Relaxed structures from a DFT study of Cl on O's site next to a vacancy of O in ZrO2 (P21/c)

They can include metastable forms and reference structures, such as a clean host or a free molecule. Learned potentials proposed many of the starting structures, and made any amorphous part.

A periodic cell (ClO94Zr48, charge +3), relaxed in r2SCAN:
143
Lattice="-4.2817 -10.4501 -5.2588 4.2817 -10.4501 5.2588 -11.1779 5.2251 5.2588" pbc="T T T"
Zr -3.387 -10.229 -3.752
O -5.002 -9.139 -2.757
O -4.715 -11.816 -2.594
O -4.482 -6.575 -2.506
O -7.756 -9.672 -1.971
O -2.582 -14.807 -1.811
O -2.676 -9.596 -1.834
O -2.575 -4.19 -1.813
Zr -6.094 -5.482 -1.534
Zr -6.003 -10.583 -1.418
Zr -3.792 -13.309 -1.074
Zr -8.97 -8.077 -1.111
Zr -3.797 -8.034 -1.102
O -7.201 -12.165 -0.913
O -2.083 -17.394 -0.786
O -2.117 -12.173 -0.8
O -12.386 -6.962 -0.825
O -7.244 -7.008 -0.831
O -2.096 -6.938 -0.804
O -0.192 -19.607 -0.116
O -5.386 -14.399 -0.123
O -0.232 -14.393 -0.1
O -10.545 -9.194 -0.119
O -5.372 -9.17 -0.091
O -0.244 -9.187 -0.109
O -10.574 -3.969 -0.109
O -5.385 -3.978 -0.116
O -0.219 -4.001 -0.116
O -4.888 -11.702 0.117
O -10.056 -6.53 0.11
O -4.928 -6.5 0.125
Cl -2.466 -0.789 0.178
O -8.172 -8.789 0.727
O -3.061 -13.947 0.802
O -3.051 -8.711 0.812
O -13.356 -3.504 0.828
O -8.239 -3.533 0.783
O -3.001 -3.436 0.779
Zr -1.359 -18.061 1.106
Zr -6.472 -12.837 1.088
Zr -1.341 -12.84 1.105
Zr -11.649 -7.636 1.11
Zr -6.5 -7.614 1.114
Zr -1.321 -7.637 1.112
Zr -1.139 -2.692 1.122
Zr -11.63 -2.393 1.116
Zr -6.567 -2.412 1.12
Zr -4.265 -15.463 1.528
Zr 0.905 -15.441 1.529
Zr -9.398 -10.238 1.521
Zr -4.237 -10.221 1.549
Zr 0.998 -5.102 1.54
Zr -9.427 -5.025 1.523
Zr -4.24 -5.026 1.544
Zr -4.487 0.308 1.489
Zr 0.909 -10.241 1.555
O -2.527 -16.547 1.818
O -7.675 -11.341 1.806
O -2.519 -11.327 1.823
O -7.715 -6.159 1.842
O -12.896 -6.15 1.823
O -2.504 -6.091 1.809
O -7.691 -0.883 1.829
O -5.837 -14.322 2.504
O -0.693 -14.347 2.536
O -10.978 -9.119 2.513
O -5.827 -9.087 2.515
O -0.649 -9.144 2.522
O -10.999 -3.898 2.522
O -5.81 -3.869 2.501
O -5.89 1.374 2.517
O -0.591 -3.969 2.553
O -5.349 -17.022 2.743
O -10.475 -11.806 2.747
O -5.352 -11.783 2.736
O -10.541 -6.57 2.749
O -0.187 -6.596 2.745
O -5.345 -6.54 2.739
O -10.512 -1.353 2.743
O -5.338 -1.308 2.734
O -0.2 -11.817 2.806
O -8.649 -14.786 3.427
O -3.516 -14.818 3.439
O -8.617 -9.515 3.394
O 1.762 -9.447 3.351
O -8.627 -4.312 3.381
O -3.466 -4.327 3.409
O -8.655 0.857 3.443
O -3.516 -9.568 3.452
Zr -6.916 -15.887 3.737
Zr -6.916 -10.655 3.721
Zr -1.826 -10.685 3.737
Zr -1.77 -5.469 3.744
Zr -12.095 -5.447 3.738
Zr -6.932 -5.433 3.729
Zr -12.074 -0.246 3.71
Zr -12.035 -10.676 3.759
Zr -6.952 -0.24 3.759
Zr -4.716 -13.291 4.141
Zr -4.662 -2.811 4.126
Zr -9.793 2.401 4.116
Zr 0.314 -13.343 4.152
Zr -9.784 -13.246 4.17
Zr -9.837 -8.054 4.163
Zr -4.714 -8.046 4.159
Zr 0.49 -8.048 4.154
Zr -9.848 -2.869 4.151
O -3.005 -12.216 4.425
O -2.989 -6.943 4.443
O -8.111 -12.145 4.48
O -8.179 -6.859 4.543
O -8.137 -1.732 4.47
O -6.277 -9.174 5.142
O -1.164 -9.162 5.132
O -6.233 -3.953 5.121
O -10.995 3.871 5.274
O -10.928 -11.703 5.39
O -5.782 -11.721 5.376
O -0.789 -11.722 5.399
O -10.958 -6.497 5.399
O -5.797 -6.493 5.358
O -0.649 -6.485 5.365
O -10.923 -1.298 5.375
O -5.783 -1.283 5.364
O -9.054 -8.771 6.027
O -9.016 -3.617 6.006
O -3.907 -3.466 6.027
O -3.953 -8.699 6.078
O 1.137 -8.664 6.096
O -9.102 1.716 6.061
Zr -2.242 -7.574 6.344
Zr -7.335 -2.417 6.326
Zr -7.365 -7.624 6.37
Zr -5.071 -4.996 6.733
Zr -5.13 -10.228 6.775
O -8.576 -11.34 7.116
O -3.373 -6.062 7.057
O -8.519 -0.944 7.104
O -8.657 -6.31 7.356
O -6.668 -3.89 7.746
O -6.691 -9.099 7.779
O -6.167 -6.54 7.949
Zr -7.637 -5.303 8.889

A periodic cell (ClO94Zr48, charge +2, net moment 1 μB), relaxed in r2SCAN:
143
Lattice="-4.2817 -10.4501 -5.2588 4.2817 -10.4501 5.2588 -11.1779 5.2251 5.2588" pbc="T T T"
Zr -3.38 -10.228 -3.74
O -4.964 -9.124 -2.769
O -4.478 -11.817 -2.518
O -4.478 -6.586 -2.53
O -2.647 -14.827 -1.794
O -7.782 -9.602 -1.836
O -2.639 -9.574 -1.816
Zr -6.046 -10.675 -1.541
Zr -6.107 -5.524 -1.536
Zr -3.81 -13.288 -1.079
Zr -8.993 -8.078 -1.101
Zr -3.817 -8.059 -1.103
O -2.06 -17.47 -0.867
O -7.227 -12.187 -0.838
O -2.081 -12.194 -0.81
O -12.409 -6.95 -0.812
O -7.25 -7.016 -0.829
O -2.111 -6.898 -0.803
O -0.194 -19.591 -0.137
O -5.385 -14.423 -0.105
O -0.258 -14.407 -0.107
O -10.566 -9.175 -0.103
O -5.395 -9.196 -0.131
O -0.245 -9.191 -0.106
O -5.537 -4.03 -0.065
O -0.22 -4.016 -0.071
O -10.564 -3.948 -0.108
O -4.91 -11.724 0.109
O -10.071 -6.495 0.116
O -4.923 -6.516 0.108
O -3.098 -3.506 0.682
O -3.062 -13.934 0.839
O -8.229 -8.72 0.818
O -3.064 -8.705 0.81
O -13.37 -3.456 0.839
O -8.28 -3.453 0.861
Zr -1.341 -18.085 1.086
Zr -6.486 -12.837 1.101
Zr -1.344 -12.833 1.091
Zr -11.651 -7.618 1.114
Zr -6.503 -7.626 1.109
Zr -1.335 -7.622 1.112
Zr -11.631 -2.388 1.119
Zr -1.309 -2.479 1.171
Zr -6.574 -2.392 1.172
Zr -4.266 -15.462 1.528
Zr 0.878 -15.501 1.477
Zr -9.405 -10.233 1.541
Zr -4.264 -10.228 1.51
Zr 0.921 -10.237 1.51
Zr -9.423 -5.024 1.537
Zr -4.262 -5.033 1.541
Zr 0.921 -5.026 1.537
Zr -4.252 0.213 1.535
O -2.523 -0.929 1.711
O -2.52 -16.554 1.79
O -7.675 -11.33 1.826
O -2.531 -11.302 1.793
O -12.84 -6.085 1.809
O -7.672 -6.085 1.8
O -2.524 -6.101 1.821
O -7.687 -0.842 1.82
O -5.83 -14.325 2.52
O -10.985 -9.1 2.528
O -5.838 -9.099 2.512
O -0.655 -9.099 2.531
O -10.987 -3.881 2.527
O -5.835 -3.88 2.534
O -0.685 -3.884 2.534
O -5.833 1.34 2.525
O -0.625 -14.369 2.562
O -5.346 -17.027 2.748
O -10.497 -11.79 2.74
O -5.34 -11.79 2.747
O -0.253 -11.806 2.749
O -5.346 -6.562 2.738
O -0.192 -6.567 2.745
O -5.362 -1.339 2.747
O -10.515 -6.573 2.751
O -10.495 -1.358 2.756
O -8.652 -14.794 3.442
O -3.523 -9.573 3.443
O -3.482 -4.326 3.407
O -3.517 -14.828 3.458
O 1.636 -9.723 3.517
O -8.672 -9.599 3.476
O -8.677 -4.397 3.49
O -8.667 0.878 3.471
Zr -6.921 -15.888 3.737
Cl 2.407 -12.787 3.73
Zr -12.077 -10.662 3.722
Zr -6.909 -10.649 3.734
Zr -1.819 -10.635 3.717
Zr -1.775 -5.461 3.742
Zr -12.083 -5.436 3.733
Zr -6.931 -5.449 3.745
Zr -6.927 -0.204 3.745
Zr -11.986 -0.277 3.751
Zr -4.687 -2.824 4.149
Zr -4.697 -13.281 4.154
Zr 0.075 -13.298 4.221
Zr -9.781 -13.238 4.156
Zr -9.842 -8.057 4.165
Zr 0.467 -8.071 4.159
Zr -4.701 -8.038 4.158
Zr -9.829 -2.853 4.173
Zr -9.833 2.402 4.163
O -2.927 -12.232 4.433
O -8.083 -7.028 4.41
O -2.959 -6.964 4.445
O -8.092 -1.764 4.418
O -8.094 -12.159 4.48
O -6.26 -3.951 5.148
O -6.271 -9.161 5.15
O -1.11 -9.206 5.155
O -11.087 3.975 5.349
O -0.663 -11.751 5.39
O -10.936 -11.711 5.358
O -5.775 -11.701 5.38
O -10.929 -6.493 5.385
O -5.769 -6.49 5.358
O -0.617 -6.519 5.368
O -10.923 -1.297 5.373
O -5.776 -1.254 5.369
O -3.938 -8.7 6.077
O 1.213 -8.713 6.076
O -3.921 -3.484 6.054
O -9.138 -3.398 6.135
O -9.128 1.788 6.104
O -9.125 -8.681 6.152
Zr -7.353 -2.371 6.336
Zr -7.369 -7.599 6.36
Zr -2.2 -7.625 6.365
Zr -5.128 -10.201 6.778
Zr -5.083 -5.013 6.754
O -8.408 -5.88 6.873
O -8.505 -0.818 7.034
O -8.548 -11.267 7.13
O -3.367 -6.086 7.06
O -6.687 -9.118 7.781
O -6.662 -3.843 7.763
O -6.174 -6.547 7.985
Zr -7.665 -5.255 8.885

A periodic cell (ClO94Zr48, charge +1), relaxed in r2SCAN:
143
Lattice="-4.2817 -10.4501 -5.2588 4.2817 -10.4501 5.2588 -11.1779 5.2251 5.2588" pbc="T T T"
Zr -3.379 -10.235 -3.765
O -4.897 -9.079 -2.749
O -4.497 -6.524 -2.552
O -4.491 -11.787 -2.499
O -2.605 -14.763 -1.835
O -7.744 -9.548 -1.829
O -2.636 -4.336 -1.828
Zr -6.058 -10.688 -1.512
Zr -6.074 -5.417 -1.533
Zr -3.886 -7.994 -1.243
Zr -3.827 -13.294 -1.103
Zr -8.961 -8.053 -1.106
O -2.103 -17.385 -0.818
O -7.258 -12.189 -0.817
O -2.122 -12.16 -0.813
O -2.086 -6.978 -0.791
O -12.408 -6.921 -0.782
O -7.23 -6.944 -0.802
O -0.267 -19.619 -0.138
O -5.416 -14.43 -0.12
O -0.243 -14.391 -0.119
O -10.538 -9.157 -0.111
O -5.307 -9.168 -0.078
O -10.547 -3.957 -0.113
O -5.396 -3.956 -0.12
O -0.232 -3.944 -0.12
O -4.966 -11.768 0.146
O -10.055 -6.492 0.121
O -4.88 -6.511 0.106
Cl -2.581 -9.496 0.322
O -3.055 -14.003 0.76
O -8.19 -8.733 0.798
O -13.397 -3.484 0.822
O -8.198 -3.522 0.803
O -3.045 -3.527 0.793
Zr -1.351 -18.046 1.064
Zr -6.554 -12.893 1.107
Zr -1.372 -12.833 1.107
Zr -11.636 -7.58 1.119
Zr -6.485 -7.618 1.1
Zr -1.137 -7.512 1.098
Zr -11.665 -2.4 1.133
Zr -6.493 -2.38 1.125
Zr -1.336 -2.394 1.101
Zr -4.266 -15.458 1.514
Zr 0.896 -15.425 1.507
Zr -9.407 -10.217 1.523
Zr 0.939 -10.212 1.505
Zr -9.405 -5.012 1.529
Zr -4.239 -5.016 1.513
Zr 0.951 -4.945 1.531
Zr -4.243 0.219 1.52
Zr -4.449 -10.41 1.67
O -2.549 -16.567 1.828
O -7.685 -11.331 1.831
O -2.545 -6.239 1.822
O -7.68 -6.127 1.824
O -12.833 -6.043 1.848
O -2.525 -0.882 1.833
O -7.707 -0.916 1.881
O -2.699 -11.569 2.003
O -5.831 -14.34 2.512
O -0.679 -14.31 2.507
O -10.982 -9.081 2.511
O -5.881 -9.134 2.548
O -0.646 -9.068 2.478
O -10.963 -3.877 2.499
O -5.808 -3.897 2.504
O -0.675 -3.884 2.509
O -5.806 1.339 2.51
O -5.351 -17.021 2.748
O -10.492 -11.787 2.747
O -5.342 -6.591 2.735
O -0.151 -6.533 2.739
O -5.345 -1.343 2.743
O -5.424 -11.819 2.809
O -0.233 -11.755 2.751
O -10.519 -6.54 2.764
O -10.517 -1.333 2.762
O -3.443 -9.458 3.273
O -8.643 -14.782 3.429
O -3.488 -14.756 3.424
O 1.66 -9.568 3.434
O -3.477 -4.352 3.406
O -8.606 -4.329 3.414
O -8.633 0.911 3.437
O -8.687 -9.561 3.458
Zr -6.929 -15.896 3.731
Zr -12.066 -10.653 3.726
Zr -1.789 -10.692 3.734
Zr -6.913 -5.459 3.727
Zr -1.774 -5.462 3.732
Zr -12.107 -5.394 3.73
Zr -12.093 -0.202 3.724
Zr -6.908 -0.202 3.742
Zr -7.009 -10.666 3.793
Zr -9.761 -2.817 4.119
Zr -4.698 -2.846 4.133
Zr -9.86 -13.291 4.15
Zr -4.694 -13.298 4.199
Zr 0.456 -13.273 4.151
Zr -4.687 -8.062 4.157
Zr 0.47 -8.069 4.151
Zr -9.869 -8.022 4.165
Zr -9.839 2.406 4.152
O -8.146 -12.192 4.47
O 2.167 -12.17 4.456
O -8.124 -6.945 4.453
O -2.983 -6.933 4.476
O -8.075 -1.702 4.474
O -3.037 -12.086 4.558
O -1.106 -9.19 5.126
O -6.259 -3.962 5.132
O -11.247 -3.886 5.097
O -6.264 -9.181 5.156
O -10.946 -11.705 5.364
O -5.82 -11.724 5.41
O -0.641 -11.731 5.379
O -10.966 -6.477 5.406
O -5.78 -6.507 5.371
O -0.637 -6.511 5.367
O -5.748 -1.258 5.372
O -10.879 -1.215 5.374
O -10.956 3.941 5.366
O -3.895 -8.786 6.015
O -3.945 -3.528 6.042
O -9.088 -8.704 6.068
O 1.23 -8.728 6.051
O -9.027 -3.475 6.082
O -9.078 1.784 6.075
Zr -7.36 -7.621 6.359
Zr -2.208 -7.624 6.358
Zr -7.331 -2.378 6.37
Zr -5.126 -10.241 6.8
Zr -5.138 -5.025 6.789
O -8.568 -11.322 7.084
O -8.546 -6.108 7.08
O -3.416 -6.139 7.094
O -8.524 -0.849 7.073
O -6.7 -9.107 7.773
O -6.69 -3.886 7.769
O -6.221 -6.569 8.001
Zr -7.805 -5.447 8.992
